Relaxed structures: P42/mnm SnO2(110) on 4H SiC(10-10)

3 cells of SnO2(110) on 2 of SiC(10-10), with [001] along [1-210]; the film is strained by −0.2% and −4.1% in the plane and +1.7% along its normal. The learned potential PET-MAD placed the film on the substrate, for up to three pairs of terminations. DFT then relaxed up to 6 Å on each side of the interface, with the rest of the substrate held and the rest of the film rigid, and the same atoms of each slab alone.

The strained slab of P42/mnm SnO2(110) alone (72 O and 36 Sn atoms), relaxed in r2SCAN+rVV10:
108
Lattice="3.074 0 0 0 20.1256 0 0 0 33.6" pbc="T T F"
O 1.522 4.84 6.879
O 1.523 11.548 6.879
O 1.521 18.256 6.879
O 3.059 0.23 8.107
O 3.059 2.742 8.11
Sn 3.059 4.841 8.088
O 3.059 6.939 8.107
O 3.059 9.45 8.11
Sn 3.059 11.549 8.088
O 3.059 13.647 8.108
O 3.059 16.159 8.11
Sn 3.058 18.257 8.088
Sn 1.522 1.486 8.382
Sn 1.522 8.194 8.382
Sn 1.522 14.903 8.382
O 1.522 4.843 9.564
O 1.523 11.55 9.564
O 1.521 18.259 9.564
O 1.522 1.486 10.373
O 1.522 8.194 10.372
O 1.522 14.903 10.373
Sn 1.523 4.841 11.618
Sn 1.523 11.55 11.618
Sn 1.523 18.258 11.618
Sn 3.059 1.487 11.724
O 3.06 3.516 11.68
O 3.06 6.167 11.682
Sn 3.059 8.196 11.724
O 3.06 10.224 11.68
O 3.06 12.875 11.682
Sn 3.059 14.904 11.724
O 3.06 16.933 11.68
O 3.06 19.584 11.682
O 1.522 1.49 13.015
O 1.522 8.198 13.015
O 1.522 14.907 13.015
O 1.523 4.841 13.748
O 1.523 11.55 13.748
O 1.523 18.258 13.748
O 3.06 0.178 15.088
Sn 1.523 1.488 15.091
O 3.06 2.798 15.092
Sn 3.059 4.842 15.091
O 3.06 6.886 15.088
Sn 1.523 8.197 15.091
O 3.06 9.507 15.092
Sn 3.059 11.551 15.091
O 3.06 13.595 15.088
Sn 1.523 14.905 15.091
O 3.06 16.215 15.092
Sn 3.059 18.259 15.091
O 1.522 4.844 16.432
O 1.522 11.552 16.432
O 1.522 18.261 16.432
O 1.523 1.487 17.166
O 1.523 8.196 17.166
O 1.523 14.904 17.166
Sn 3.059 1.488 18.508
O 3.06 3.532 18.506
Sn 1.523 4.842 18.508
O 3.06 6.152 18.509
Sn 3.059 8.197 18.508
O 3.06 10.241 18.506
Sn 1.523 11.551 18.508
O 3.06 12.861 18.509
Sn 3.059 14.905 18.508
O 3.06 16.949 18.506
Sn 1.523 18.259 18.508
O 3.06 19.569 18.509
O 1.522 1.49 19.85
O 1.522 8.198 19.85
O 1.522 14.907 19.85
O 1.523 4.841 20.584
O 1.523 11.55 20.584
O 1.523 18.258 20.584
O 3.059 0.162 21.916
O 3.059 2.809 21.928
Sn 3.059 4.84 21.873
O 3.059 6.871 21.916
O 3.059 9.517 21.928
Sn 3.059 11.548 21.873
O 3.059 13.579 21.916
O 3.059 16.226 21.928
Sn 3.059 18.257 21.873
Sn 1.522 1.484 21.976
Sn 1.522 8.193 21.976
Sn 1.522 14.901 21.976
O 1.522 4.845 23.223
O 1.522 11.554 23.223
O 1.522 18.262 23.223
O 1.523 1.474 24.038
O 1.523 8.183 24.038
O 1.523 14.891 24.038
Sn 1.523 4.834 25.218
Sn 1.523 11.542 25.218
Sn 1.523 18.251 25.218
Sn 3.059 1.479 25.508
O 3.061 3.577 25.495
O 3.06 6.087 25.519
Sn 3.059 8.187 25.508
O 3.061 10.285 25.495
O 3.06 12.795 25.519
Sn 3.059 14.896 25.508
O 3.061 16.994 25.495
O 3.06 19.504 25.519
O 1.522 1.489 26.719
O 1.522 8.197 26.719
O 1.522 14.905 26.719
